Relaxed point defects in Be2Si2AsP3 (C2)

Each is one defect in a periodic cell, named by the atoms that it adds and removes. Nearby atoms may have rearranged, and its site needn't be the most stable one. Unless it was free, the lattice is the bulk crystal's, which may come from another functional.

One interstitial H atom (As6Be12HP18Si12, charge +1), loosely relaxed in r2SCAN:
49
Lattice="3.4532 -7.7517 4.6257 3.4532 7.7517 4.6257 -4.613 0 9.2611" pbc="T T T"
P 1.077 -1.385 3.575
P 1.122 3.837 3.555
Be -0.549 -0.009 4.054
As 3.447 -3.834 4.64
As 3.432 1.34 4.65
As 3.456 6.514 4.654
Be 1.658 2.571 5.248
Be 1.664 -2.618 5.266
P 0.013 1.243 5.747
Si 4.021 -0.075 6.418
Si 4.02 5.074 6.415
Si 3.914 -5.213 6.458
P 2.243 -6.587 6.978
P 2.298 -1.413 6.955
P 2.286 3.754 6.951
Si 0.525 -5.247 7.516
Si 0.573 -0.081 7.486
Si 0.579 5.118 7.478
P -1.166 -1.336 8.172
P 4.58 1.248 8.164
Be -2.82 -0.021 8.609
Be 2.909 -2.583 8.671
Be 2.934 2.582 8.659
As 1.135 -3.824 9.266
As 1.177 1.311 9.258
As 1.133 6.513 9.269
Be -0.338 2.797 9.729
Be -0.642 -2.601 9.875
Be 5.119 0.001 9.863
P 3.461 -1.322 10.365
P 3.462 3.816 10.379
P -2.479 1.105 10.478
H -1.484 2.089 10.682
Si 1.716 -5.247 11.021
Si 1.744 5.115 11.036
Si 1.705 -0.08 11.062
P -0.009 -6.57 11.579
P -0.023 -1.428 11.592
P 0.011 3.795 11.603
Si -1.744 -5.248 12.128
Si -1.75 5.109 12.122
Si -1.764 -0.17 12.234
P 2.266 -3.883 12.749
P 2.243 1.241 12.809
Be 0.608 -2.588 13.314
Be 0.6 2.566 13.3
Be 2.813 -0.008 14.502
P 1.159 -1.327 15.003
P 1.156 3.823 15.002

One interstitial H atom (As6Be12HP18Si12, charge -1), loosely relaxed in r2SCAN:
49
Lattice="3.4532 -7.7517 4.6257 3.4532 7.7517 4.6257 -4.613 0 9.2611" pbc="T T T"
P 1.123 -1.337 3.503
P 1.047 3.821 3.619
Be -0.529 0.005 4.008
As 3.444 1.358 4.616
Be 1.686 -2.583 5.211
Be 1.662 2.574 5.264
P 0.052 -3.911 5.732
P 0.013 1.241 5.744
Si 4.008 5.127 6.341
Si 4.08 -5.184 6.413
Si 4.031 -0.047 6.392
P 2.333 -6.571 6.909
P 2.309 -1.403 6.934
P 2.307 3.774 6.952
Si 0.598 -5.254 7.471
Si 0.578 -0.078 7.489
Si 0.573 5.1 7.486
P -1.176 -1.331 8.152
P 4.582 1.258 8.157
P -1.176 3.848 8.164
Be 2.888 -2.575 8.679
Be -2.877 -0.036 8.67
Be 2.938 2.594 8.657
As 1.161 1.345 9.245
As 1.128 -3.834 9.26
As 1.158 6.509 9.264
Be -0.641 -2.59 9.85
Be 5.172 -0.033 9.833
Be -0.619 2.581 9.876
P 3.477 -1.321 10.364
P -2.282 1.236 10.361
H -2.279 3.913 10.678
Si 1.724 -5.234 11.042
Si 1.729 -0.065 11.024
Si 1.752 5.083 11.035
P -0.009 -1.394 11.547
P -0.005 -6.564 11.586
P 0.091 3.724 11.58
Si -1.852 4.858 11.849
Si -1.74 -5.228 12.125
Si -1.744 -0.072 12.106
P 2.296 1.251 12.776
Be 0.609 -2.55 13.27
Be 0.649 2.577 13.296
As -1.198 6.416 13.757
As -1.164 -3.804 13.88
Be 2.842 0.014 14.487
P 1.156 -1.266 14.949
P 1.16 3.84 14.999

One interstitial H atom (As6Be12HP18Si12, atomic moments summing to 0.3 μB), loosely relaxed in r2SCAN:
49
Lattice="3.4532 -7.7517 4.6257 3.4532 7.7517 4.6257 -4.613 0 9.2611" pbc="T T T"
P 1.111 3.816 3.541
P 1.088 -1.394 3.586
Be -0.542 -0.013 4.057
As 3.428 1.338 4.647
As 3.432 6.504 4.638
As 3.454 -3.832 4.653
Be 1.661 2.574 5.25
Be 1.665 -2.628 5.28
P 0.019 1.248 5.753
Si 4.022 -0.073 6.422
Si 4.017 5.084 6.414
Si 3.913 -5.247 6.452
P 2.234 -6.6 6.981
P 2.294 -1.408 6.964
P 2.29 3.759 6.961
Si 0.522 -5.253 7.526
Si 0.576 -0.062 7.51
Si 0.58 5.127 7.479
P -1.16 -1.315 8.183
P 4.585 1.257 8.163
Be -2.859 -0.051 8.627
Be 2.914 -2.588 8.672
Be 2.943 2.597 8.673
As 1.136 -3.828 9.28
As 1.193 1.334 9.271
As 1.138 6.51 9.283
Be -0.261 2.889 9.737
Be -0.641 -2.588 9.88
Be 5.111 0.001 9.86
P 3.461 -1.31 10.356
H -1.512 2.079 10.38
P 3.463 3.823 10.398
P -2.55 1.031 10.47
Si 1.726 -5.245 11.046
Si 1.702 -0.078 11.06
Si 1.737 5.11 11.062
P -0.007 -6.568 11.591
P -0.021 -1.426 11.601
P 0.026 3.793 11.611
Si -1.733 -5.24 12.135
Si -1.757 5.073 12.126
Si -1.773 -0.157 12.208
P 2.286 -3.862 12.759
P 2.237 1.235 12.821
Be 0.614 -2.593 13.323
Be 0.599 2.565 13.307
Be 2.814 -0.007 14.515
P 1.159 -1.339 15.018
P 1.159 3.829 15.007

One interstitial Al atom (AlAs6Be12P18Si12, charge +3), loosely relaxed in r2SCAN:
49
Lattice="3.4532 -7.7517 4.6257 3.4532 7.7517 4.6257 -4.613 0 9.2611" pbc="T T T"
P 1.152 -1.32 3.516
P 1.042 3.772 3.553
Be -0.468 0.032 4.015
As 3.402 6.488 4.616
Be 1.724 -2.556 5.211
Be 1.708 2.581 5.247
P 0.136 -3.979 5.683
P 0.049 1.265 5.709
Si 4.012 -5.253 6.38
Si 4.03 -0.025 6.404
Si 4.074 5.093 6.411
P 2.315 -6.601 6.931
P 2.314 -1.385 6.93
P 2.316 3.801 6.93
Si 0.556 5.092 7.448
Si 0.618 -5.252 7.481
Si 0.599 -0.023 7.458
P -1.157 -1.347 8.112
P -1.165 3.838 8.141
P 4.582 1.265 8.152
Be 2.909 -2.554 8.648
Be 2.924 2.581 8.612
Be -2.795 0.116 8.764
As 1.144 -3.801 9.232
As 1.152 1.368 9.241
As 1.228 6.488 9.246
Be 5.101 0.033 9.844
Be -0.609 2.604 9.825
Be -0.636 -2.595 9.884
P 3.481 -1.32 10.345
P -2.246 1.294 10.416
Si 1.794 -5.196 10.985
Si 1.722 -0.07 10.984
Si 1.882 4.986 10.974
P 0.011 -6.475 11.559
P 0.008 -1.395 11.561
P 0.009 3.802 11.56
Al 0.009 6.611 11.559
Si -1.775 -5.198 12.135
Si -1.705 -0.068 12.137
Si -1.865 4.986 12.147
P 2.264 1.294 12.704
Be 0.654 -2.594 13.235
Be 0.626 2.606 13.295
As -1.125 -3.803 13.89
As -1.133 1.368 13.883
Be 2.814 0.121 14.358
P 1.175 -1.349 15.01
P 1.183 3.839 14.982

One interstitial Al atom (AlAs6Be12P18Si12, charge +1), loosely relaxed in r2SCAN:
49
Lattice="3.4532 -7.7517 4.6257 3.4532 7.7517 4.6257 -4.613 0 9.2611" pbc="T T T"
P 1.132 -1.347 3.511
P 1.026 3.757 3.573
Be -0.492 0.002 3.993
As 3.396 6.476 4.651
Be 1.713 -2.588 5.197
Be 1.669 2.534 5.232
P 0.022 1.217 5.717
Si 3.996 -5.262 6.405
Si 4.016 -0.1 6.362
Si 4.029 5.057 6.414
P 2.293 -6.612 6.917
P 2.296 -1.427 6.921
P 2.295 3.735 6.92
Si 0.594 -5.254 7.431
Si 0.561 5.06 7.423
Si 0.572 -0.102 7.477
P -1.169 -1.367 8.12
P 4.569 1.218 8.12
P -1.173 3.821 8.131
Be 2.879 -2.59 8.64
Be 2.923 2.539 8.604
Be -2.812 0.066 8.779
As 1.108 -3.818 9.212
As 1.132 1.333 9.221
As 1.198 6.477 9.187
Be 5.084 -0.003 9.839
Be -0.623 2.565 9.834
Be -0.659 -2.602 9.86
P 3.46 -1.345 10.326
P 3.557 3.769 10.267
P -2.274 1.289 10.416
Si 1.769 -5.216 10.975
Si 1.708 -0.09 10.97
Si 1.79 4.975 10.979
P -0.01 -6.492 11.547
Al -0.014 6.61 11.541
P -0.012 -1.414 11.552
P -0.018 3.72 11.552
Si -1.79 -5.216 12.124
Si -1.735 -0.088 12.122
Si -1.826 4.974 12.129
P 2.255 1.292 12.671
Be 0.638 -2.603 13.241
Be 0.601 2.567 13.262
As -1.13 -3.82 13.891
As -1.152 1.332 13.874
Be 2.788 0.082 14.311
P 1.153 -1.363 14.982
P 1.151 3.819 14.97

One interstitial Al atom (AlAs6Be12P18Si12, charge +2, atomic moments summing to 0.4 μB), loosely relaxed in r2SCAN:
49
Lattice="3.4532 -7.7517 4.6257 3.4532 7.7517 4.6257 -4.613 0 9.2611" pbc="T T T"
P 1.152 -1.321 3.518
P 1.042 3.782 3.571
Be -0.47 0.028 4.009
As 3.409 6.498 4.639
Be 1.733 -2.559 5.208
Be 1.698 2.572 5.246
P 0.134 -3.964 5.666
P 0.046 1.253 5.718
Si 4.015 -5.24 6.4
Si 4.032 -0.049 6.388
Si 4.062 5.091 6.415
P 2.316 -6.59 6.93
P 2.315 -1.393 6.931
P 2.315 3.784 6.931
Si 0.568 5.092 7.445
Si 0.615 -5.237 7.46
Si 0.595 -0.049 7.472
P -1.154 -1.344 8.118
P 4.585 1.253 8.142
P -1.159 3.843 8.142
Be 2.934 2.575 8.614
Be 2.9 -2.56 8.651
Be -2.795 0.113 8.781
As 1.133 -3.798 9.23
As 1.153 1.362 9.237
As 1.224 6.497 9.223
Be 5.104 0.028 9.849
Be -0.603 2.598 9.837
Be -0.64 -2.582 9.876
P 3.482 -1.322 10.341
P -2.249 1.308 10.426
Si 1.792 -5.195 10.987
Si 1.728 -0.068 10.983
Si 1.844 4.985 10.98
P 0.009 -6.469 11.56
P 0.01 -1.39 11.561
P 0.007 3.769 11.562
Al 0.008 6.632 11.558
Si -1.775 -5.193 12.135
Si -1.709 -0.067 12.136
Si -1.831 4.986 12.146
P 2.27 1.308 12.692
Be 0.66 -2.582 13.246
Be 0.622 2.598 13.283
As -1.113 -3.798 13.894
As -1.135 1.362 13.885
Be 2.814 0.117 14.337
P 1.174 -1.342 15.006
P 1.177 3.842 14.98

One interstitial C atom (As6Be12CP18Si12, charge +2), loosely relaxed in r2SCAN:
49
Lattice="3.4532 -7.7517 4.6257 3.4532 7.7517 4.6257 -4.613 0 9.2611" pbc="T T T"
P 1.19 3.876 3.543
P 1.133 -1.31 3.578
Be -0.525 -0.001 3.918
Be 1.74 2.598 5.227
Be 1.735 -2.546 5.264
P 0.063 -3.857 5.73
P 0.07 1.27 5.658
Si 4.189 -5.134 6.358
Si 4.133 -0.055 6.449
Si 4.029 5.165 6.449
P 2.428 -6.506 6.722
P 2.375 -1.354 6.968
P 2.353 3.749 6.96
Si 0.561 -5.282 7.383
Si 0.633 -0.022 7.45
Si 0.56 4.945 7.642
P -1.108 -1.27 8.137
P 4.841 1.339 8.212
P -1.191 3.726 8.244
Be 2.884 -2.691 8.561
Be -2.685 0.121 8.639
Be 3.049 2.586 8.707
As 1.143 -3.912 9.177
As 1.166 6.539 9.23
As 1.246 1.354 9.258
C 5.649 0.44 9.647
Be -0.598 -2.561 9.81
Be -0.552 2.568 9.936
Be 4.486 -0.566 10.158
P -2.284 -3.836 10.314
P -2.187 1.264 10.425
P 3.041 -1.774 10.528
Si 1.794 -5.241 11.002
Si 1.772 5.163 11.026
Si 1.622 -0.095 11.054
P 0.06 -6.529 11.534
P -0.061 -1.424 11.584
P 0.038 3.855 11.614
Si -1.582 -5.097 12.058
Si -1.722 5.178 12.104
Si -1.729 -0.072 12.19
P 2.292 1.23 12.741
Be 0.681 -2.559 13.277
Be 0.663 2.613 13.274
As -1.092 -3.733 13.883
As -1.083 1.376 13.936
As -1.04 6.695 13.864
Be 2.867 0.032 14.469
P 1.23 -1.291 14.969

One interstitial C atom (As6Be12CP18Si12, charge +4), loosely relaxed in r2SCAN:
49
Lattice="3.4532 -7.7517 4.6257 3.4532 7.7517 4.6257 -4.613 0 9.2611" pbc="T T T"
P 1.795 3.45 3.096
P 1.067 -1.352 3.572
Be -0.545 -0.003 4.06
As 3.426 -3.815 4.624
As 3.489 1.284 4.704
As 3.537 6.678 4.764
Be 1.665 -2.59 5.243
Be 1.728 2.507 5.263
P -0.001 1.273 5.698
Si 3.808 -5.34 6.304
Si 4.043 5.101 6.419
Si 4.046 -0.096 6.484
P 2.283 -1.409 6.927
P 2.291 3.777 6.877
P 2.184 -6.627 7
Si 0.57 5.107 7.435
Si 0.505 -5.23 7.465
Si 0.53 -0.064 7.45
P -1.2 -1.38 8.125
P 4.553 1.26 8.18
Be -2.737 0.057 8.58
Be 2.871 2.598 8.608
Be 2.578 -2.341 8.784
As 1.119 -3.85 9.227
As 1.105 6.492 9.241
As 1.091 1.344 9.265
Be -0.695 2.649 9.64
Be -0.643 -2.573 9.855
Be 5.089 0.036 9.869
P 3.475 3.79 10.299
P -2.272 -3.899 10.388
P 3.459 -1.289 10.35
P -2.318 1.234 10.536
Si 1.768 5.076 10.932
Si 1.705 -5.231 10.987
Si 1.676 -0.056 11.054
C -1.587 2.853 11.216
P -0.01 -6.544 11.577
P -0.012 -1.444 11.588
P -0.038 3.755 11.795
Si -1.766 -5.232 12.126
Si -1.583 5.396 12.182
Si -1.714 -0.182 12.258
P 2.243 -3.85 12.679
P 2.245 1.248 12.791
Be 0.623 -2.584 13.316
Be 0.648 2.504 13.439
Be 2.846 0.052 14.485
P 1.199 -1.295 14.973

One interstitial C atom (As6Be12CP18Si12, atomic moments summing to 1 μB), loosely relaxed in r2SCAN:
49
Lattice="3.4532 -7.7517 4.6257 3.4532 7.7517 4.6257 -4.613 0 9.2611" pbc="T T T"
P 1.109 -1.294 3.522
P 1.26 3.926 3.465
Be -0.51 0.101 3.991
As 3.427 -3.756 4.612
As 3.403 1.338 4.683
As 3.418 6.636 4.665
Be 1.616 -2.563 5.231
Be 1.686 2.669 5.207
P 0.043 1.321 5.719
Si 4.048 -5.155 6.378
Si 3.988 -0.049 6.43
Si 4.016 5.156 6.374
P 2.3 -6.452 6.938
P 2.3 -1.423 6.941
P 2.3 3.82 6.938
Si 0.614 -0.044 7.448
Si 0.55 -5.154 7.498
Si 0.582 5.155 7.504
P -1.153 -1.207 8.182
P 4.558 1.321 8.158
P -1.178 3.885 8.182
Be 2.984 -2.563 8.648
Be -2.872 0.044 8.643
Be 2.914 2.671 8.668
As 1.196 1.342 9.196
As 1.179 6.637 9.212
As 1.172 -3.757 9.265
Be -0.691 2.391 9.682
Be -0.618 -2.521 9.844
Be 5.11 0.1 9.884
P -2.36 1.227 10.344
P 3.489 -1.293 10.359
P 3.343 3.927 10.411
Si 1.736 -5.181 11.033
Si 1.74 -0.043 11.015
Si 1.644 5.329 11.063
P -0.007 -6.503 11.569
P -0.007 -1.348 11.569
P -0.018 2.998 11.564
C -0.002 4.703 11.576
Si -1.752 -5.18 12.103
Si -1.757 -0.046 12.124
Si -1.654 5.327 12.077
P 2.341 1.234 12.793
Be 0.605 -2.521 13.292
Be 0.667 2.394 13.447
Be 2.856 0.047 14.49
P 1.145 -1.211 14.957
P 1.161 3.885 14.954

One interstitial C atom (As6Be12CP18Si12, charge -2), loosely relaxed in r2SCAN:
49
Lattice="3.4532 -7.7517 4.6257 3.4532 7.7517 4.6257 -4.613 0 9.2611" pbc="T T T"
P 1.139 -1.351 3.471
P 1.057 3.728 3.59
Be -0.421 0.022 3.994
As 3.354 6.471 4.549
As 3.375 -3.858 4.628
As 3.452 1.235 4.694
Be 1.59 -2.601 5.217
Be 1.661 2.5 5.264
P -0.006 1.215 5.771
Si 3.967 -5.261 6.416
Si 3.944 -0.324 6.416
Si 3.959 5.075 6.353
P 2.253 -6.594 6.93
P 2.137 -1.484 6.986
P 2.241 3.742 6.951
Si 0.548 -5.207 7.446
Si 0.461 -0.131 7.525
Si 0.53 5.111 7.536
P 4.512 1.155 8.107
P -1.286 -1.383 8.205
Be 2.876 2.526 8.644
Be 2.859 -2.657 8.685
Be -2.925 -0.038 8.661
As 1.346 6.537 9.215
As 1.093 -3.861 9.296
As 1.075 1.307 9.279
Be 5.078 -0.029 9.846
Be -0.673 -2.623 9.932
Be -0.69 2.566 9.877
P 3.395 3.84 10.331
P 3.434 -1.355 10.374
P -2.345 1.225 10.362
Si 1.596 5.07 11.048
Si 1.737 -5.224 11.101
Si 1.699 -0.095 11.061
P 0.004 -6.538 11.594
P -0.146 3.716 11.621
P -0.006 -1.423 11.672
Si -1.953 5.136 11.954
Si -1.816 -5.304 12.132
Si -1.738 -0.082 12.111
P 2.275 1.324 12.736
P 2.205 -3.856 12.846
Be 0.555 2.543 13.303
Be 0.554 -2.451 13.571
Be 3.157 0.284 14.347
P 2.149 -1.412 14.685
P 1.108 3.792 15.009
C 0.454 -1.693 15.3

One interstitial C atom (As6Be12CP18Si12, charge -1, atomic moments summing to 0.4 μB), loosely relaxed in r2SCAN:
49
Lattice="3.4532 -7.7517 4.6257 3.4532 7.7517 4.6257 -4.613 0 9.2611" pbc="T T T"
P 1.137 -1.341 3.482
P 1.024 3.701 3.612
Be -0.423 0.043 4
As 3.365 -3.874 4.648
As 3.346 6.451 4.553
As 3.457 1.236 4.681
Be 1.59 -2.596 5.214
Be 1.666 2.488 5.28
P -0.014 1.234 5.793
Si 3.965 -5.284 6.423
Si 3.954 -0.301 6.407
Si 3.966 5.081 6.364
P 2.244 -6.601 6.93
P 2.256 3.736 6.95
P 2.154 -1.478 6.983
Si 0.55 -5.201 7.443
Si 0.467 -0.125 7.529
Si 0.555 5.109 7.521
P 4.526 1.154 8.107
P -1.279 -1.383 8.198
Be 2.88 2.523 8.642
Be 2.848 -2.653 8.689
Be -2.929 -0.052 8.653
As 1.345 6.543 9.206
As 1.08 -3.847 9.292
As 1.079 1.31 9.275
Be 5.08 -0.038 9.846
Be -0.677 -2.613 9.931
Be -0.691 2.567 9.883
P 3.399 3.838 10.326
P 3.435 -1.358 10.371
P -2.346 1.221 10.356
Si 1.696 -0.094 11.047
Si 1.61 5.069 11.04
Si 1.712 -5.203 11.096
P -0.004 -6.552 11.581
P -0.149 3.731 11.619
P -0.004 -1.424 11.676
Si -1.991 5.062 12.014
Si -1.804 -5.294 12.116
Si -1.741 -0.085 12.105
P 2.259 1.343 12.706
P 2.221 -3.841 12.865
Be 0.55 2.559 13.302
Be 0.519 -2.501 13.558
Be 3.148 0.301 14.288
P 2.157 -1.398 14.716
P 1.11 3.805 15.005
C 0.523 -1.68 15.32

One interstitial C atom (As6Be12CP18Si12, charge +1, atomic moments summing to 0.5 μB), loosely relaxed in r2SCAN:
49
Lattice="3.4532 -7.7517 4.6257 3.4532 7.7517 4.6257 -4.613 0 9.2611" pbc="T T T"
P 1.141 -1.327 3.518
P 1.192 3.842 3.54
Be -0.555 -0.011 3.869
Be 1.728 -2.534 5.241
Be 1.719 2.566 5.23
P 0.042 -3.829 5.743
P 0.036 1.242 5.65
Si 4.148 -5.138 6.37
Si 4.104 5.036 6.424
Si 4.125 -0.052 6.505
P 2.296 -6.367 6.764
P 2.321 3.753 6.939
P 2.363 -1.376 6.97
Si 0.605 -0.057 7.445
Si 0.517 -5.163 7.481
Si 0.554 4.991 7.568
P -1.144 -1.291 8.154
P 4.685 1.518 8.226
P -1.178 3.753 8.213
Be 2.919 -2.663 8.613
Be -2.792 0.034 8.689
Be 2.914 2.684 8.689
As 1.217 1.337 9.232
As 1.152 6.525 9.224
As 1.154 -3.833 9.261
Be -0.587 -2.537 9.847
C 5.19 0.887 9.781
Be 5.093 -0.748 9.927
Be -0.572 2.523 9.872
P -2.205 -3.899 10.332
P 3.318 -1.587 10.442
P -2.236 1.247 10.409
Si 1.763 -5.258 11.024
Si 1.739 -0.078 11.019
Si 1.744 5.153 11.025
P 0.067 3.736 11.543
P 0.041 -6.575 11.586
P 0.019 -1.389 11.581
Si -1.584 -5.124 12.086
Si -1.654 5.043 12.092
Si -1.701 -0.069 12.173
P 2.307 1.241 12.76
Be 0.692 -2.539 13.296
Be 0.669 2.579 13.277
As -1.084 -3.727 13.881
As -1.019 6.386 13.873
As -1.089 1.351 13.957
Be 2.862 0.018 14.487
P 1.24 -1.311 15.032

One interstitial C atom (As6Be12CP18Si12, charge +3, atomic moments summing to 0.5 μB), loosely relaxed in r2SCAN:
49
Lattice="3.4532 -7.7517 4.6257 3.4532 7.7517 4.6257 -4.613 0 9.2611" pbc="T T T"
P 1.785 3.445 3.128
P 1.085 -1.362 3.574
Be -0.545 -0.018 4.055
As 3.427 -3.808 4.61
As 3.5 1.265 4.711
As 3.528 6.672 4.759
Be 1.739 2.511 5.219
Be 1.653 -2.602 5.253
P 0.019 1.268 5.696
Si 3.815 -5.31 6.305
Si 4.041 5.098 6.422
Si 4.056 -0.106 6.477
P 2.289 -1.41 6.94
P 2.281 3.775 6.87
P 2.195 -6.611 6.995
Si 0.572 5.115 7.437
Si 0.505 -5.233 7.463
Si 0.531 -0.065 7.451
P -1.198 -1.38 8.122
P 4.557 1.268 8.173
Be -2.738 0.054 8.593
Be 2.874 2.592 8.601
Be 2.577 -2.337 8.79
As 1.13 -3.857 9.228
As 1.112 6.499 9.235
As 1.074 1.354 9.26
Be -0.711 2.658 9.644
Be -0.636 -2.577 9.853
Be 5.1 0.044 9.862
P 3.461 3.797 10.307
P -2.27 -3.899 10.391
P 3.461 -1.277 10.356
P -2.326 1.23 10.547
Si 1.738 5.057 10.937
Si 1.716 -5.243 10.987
Si 1.677 -0.039 11.054
C -1.584 2.852 11.219
P -0.003 -6.547 11.573
P -0.004 -1.434 11.577
P -0.041 3.77 11.822
Si -1.755 -5.235 12.122
Si -1.621 5.378 12.185
Si -1.72 -0.183 12.253
P 2.242 -3.85 12.676
P 2.249 1.257 12.798
Be 0.616 -2.581 13.307
Be 0.644 2.516 13.434
Be 2.841 0.03 14.486
P 1.203 -1.294 14.978

One interstitial B atom (As6BBe12P18Si12, charge +3), loosely relaxed in r2SCAN:
49
Lattice="3.4532 -7.7517 4.6257 3.4532 7.7517 4.6257 -4.613 0 9.2611" pbc="T T T"
P 1.187 -1.367 3.546
Be -0.494 -0.034 4.027
As 3.465 6.53 4.645
Be 1.757 -2.59 5.25
Be 1.604 2.565 5.299
P 0.08 -3.897 5.727
P -0.004 1.209 5.737
Si 4.082 -5.412 6.33
Si 3.978 0.155 6.387
Si 4.056 5.095 6.399
B 3.637 -2.661 6.646
P 2.306 -6.618 6.941
P 2.299 -1.243 6.94
P 2.308 3.784 6.925
Si 0.607 -5.233 7.463
Si 0.585 5.096 7.464
Si 0.427 -0.045 7.568
P 4.556 -3.946 8.024
P -1.135 3.822 8.142
P -1.223 -1.377 8.182
P 4.569 1.295 8.189
Be -2.838 -0.021 8.637
Be 2.924 2.623 8.642
Be 2.9 -2.542 8.704
As 1.161 -3.815 9.229
As 1.16 6.487 9.244
As 1.174 1.358 9.268
Be 5.14 -0.012 9.843
Be -0.613 2.574 9.846
Be -0.611 -2.591 9.879
P -2.214 1.176 10.337
P 3.503 -1.322 10.351
Si 1.74 -5.22 11.015
Si 1.739 -0.085 11.011
Si 1.758 5.1 11.017
P 0.039 3.758 11.54
P -0.013 -6.548 11.588
P 0.028 -1.41 11.572
Si -1.8 -5.254 12.058
Si -1.7 -0.096 12.117
Si -1.639 5.058 12.191
P 2.272 1.278 12.737
Be 0.679 -2.622 13.191
Be 0.637 2.614 13.265
As -1.188 1.45 13.807
As -1.038 -3.919 13.862
Be 3.126 0.236 14.35
P 1.182 3.846 14.969
P 0.599 -1.693 15.174

One interstitial B atom (As6BBe12P18Si12, charge +1), loosely relaxed in r2SCAN:
49
Lattice="3.4532 -7.7517 4.6257 3.4532 7.7517 4.6257 -4.613 0 9.2611" pbc="T T T"
P 1.131 -1.352 3.538
P 1.086 3.789 3.581
Be -0.518 -0.009 4.068
As 3.442 1.363 4.635
As 3.523 -3.862 4.729
Be 1.725 -2.551 5.256
Be 1.669 2.585 5.277
P 0.094 -3.936 5.736
P 0.015 1.267 5.782
Si 4.003 -0.039 6.405
Si 4.005 5.113 6.373
Si 4.014 -5.331 6.508
P 2.279 -6.652 6.959
P 2.315 -1.398 6.982
P 2.288 3.77 6.971
Si 0.592 -5.27 7.496
Si 0.569 -0.074 7.514
Si 0.594 5.148 7.518
P -1.179 -1.344 8.153
P 4.608 1.262 8.183
P -1.192 3.859 8.208
Be 2.921 -2.601 8.686
Be -2.882 -0.078 8.681
Be 2.938 2.59 8.664
As 1.133 1.375 9.249
As 1.146 -3.84 9.271
As 1.181 6.496 9.309
Be -0.645 -2.614 9.821
Be 5.166 -0.064 9.838
Be -0.684 2.582 9.963
P 3.469 -1.335 10.368
P -2.322 1.202 10.38
Si 1.674 -5.268 11.039
Si 1.748 -0.029 11.003
Si 1.781 5.054 11.049
P -0.042 -1.32 11.449
P -0.017 -6.616 11.597
P 0.122 3.684 11.617
Si -1.784 4.847 11.892
Si -1.699 -5.243 12.12
Si -1.773 -0.061 12.14
P 2.291 1.239 12.788
Be 0.604 -2.343 13.086
Be 0.66 2.552 13.347
As -1.204 6.391 13.781
B 1.059 -3.461 14.502
Be 2.876 -0.003 14.455
P 1.183 -1.28 14.973
P 1.17 3.837 15.03

One interstitial B atom (As6BBe12P18Si12, charge -1), loosely relaxed in r2SCAN:
49
Lattice="3.4532 -7.7517 4.6257 3.4532 7.7517 4.6257 -4.613 0 9.2611" pbc="T T T"
P 1.089 -1.398 3.537
Be -0.516 0.027 4.04
As 3.379 1.402 4.579
Be 1.735 -2.587 5.229
Be 1.639 2.649 5.206
P 0.124 -3.885 5.749
P 0.026 1.3 5.756
Si 3.999 5.12 6.317
Si 4.019 -5.246 6.385
Si 3.979 0.067 6.398
P 2.299 -6.594 6.917
P 2.313 -1.356 6.933
P 2.288 3.803 6.939
Si 0.603 -5.244 7.51
Si 0.597 -0.034 7.49
Si 0.618 5.196 7.496
P 4.541 -3.902 8.107
P -1.139 -1.292 8.161
P 4.552 1.338 8.168
Be 2.917 -2.566 8.643
Be -2.92 -0.101 8.625
Be 2.928 2.678 8.68
As 1.171 -3.825 9.314
As 1.17 1.376 9.267
As 1.181 6.557 9.305
Be -0.625 -2.582 9.843
Be 5.15 -0.002 9.794
Be -0.722 2.176 10.042
B -1.1 3.957 10.194
P 3.486 -1.301 10.333
P -2.427 1.054 10.394
Si 1.736 -0.067 11.029
Si 1.866 5.13 11.045
Si 1.748 -5.208 11.151
P -0.036 -1.371 11.541
P -0.009 -6.548 11.601
P 0.22 3.783 11.59
Si -1.834 4.943 11.714
Si -1.742 -5.199 12.112
Si -1.806 -0.131 12.152
P 2.31 1.237 12.786
P 2.304 -3.671 12.944
Be 0.564 -2.435 13.295
Be 0.634 2.514 13.261
As -1.239 6.395 13.711
As -1.114 -3.799 13.872
Be 2.836 0.033 14.508
P 1.068 -1.136 14.954
P 1.156 3.836 14.953

One interstitial B atom (As6BBe12P18Si12, atomic moments summing to 0.5 μB), loosely relaxed in r2SCAN:
49
Lattice="3.4532 -7.7517 4.6257 3.4532 7.7517 4.6257 -4.613 0 9.2611" pbc="T T T"
P 1.103 -1.367 3.524
Be -0.513 0.035 4.032
As 3.385 1.403 4.586
Be 1.743 -2.573 5.216
Be 1.64 2.637 5.224
P 0.138 -3.897 5.73
P 0.021 1.297 5.77
Si 4.006 5.12 6.332
Si 4.017 -5.24 6.382
Si 3.979 0.054 6.397
P 2.304 -6.596 6.914
P 2.312 -1.363 6.934
P 2.302 3.792 6.941
Si 0.607 -5.24 7.502
Si 0.586 -0.052 7.488
Si 0.631 5.168 7.507
P 4.501 -3.92 8.137
P -1.153 -1.312 8.16
P 4.563 1.312 8.171
Be -2.906 -0.089 8.629
Be 2.893 -2.568 8.656
Be 2.948 2.657 8.668
As 1.152 -3.82 9.312
As 1.205 1.351 9.255
As 1.185 6.561 9.288
Be 5.145 -0.021 9.807
Be -0.633 -2.583 9.851
Be -0.651 2.23 9.985
B -1.174 4.006 10.229
P 3.481 -1.325 10.354
P -2.386 1.107 10.374
Si 1.74 -0.072 11.039
Si 1.89 5.129 11.007
Si 1.721 -5.229 11.123
P -0.026 -1.373 11.543
P 0.196 3.806 11.547
P -0.015 -6.554 11.603
Si -1.899 4.972 11.811
Si -1.746 -5.207 12.113
Si -1.783 -0.109 12.14
P 2.296 1.261 12.778
P 2.293 -3.733 12.914
Be 0.564 -2.444 13.3
Be 0.613 2.546 13.279
As -1.223 6.402 13.732
As -1.115 -3.802 13.868
Be 2.84 0.04 14.499
P 1.083 -1.148 14.957
P 1.155 3.843 14.962
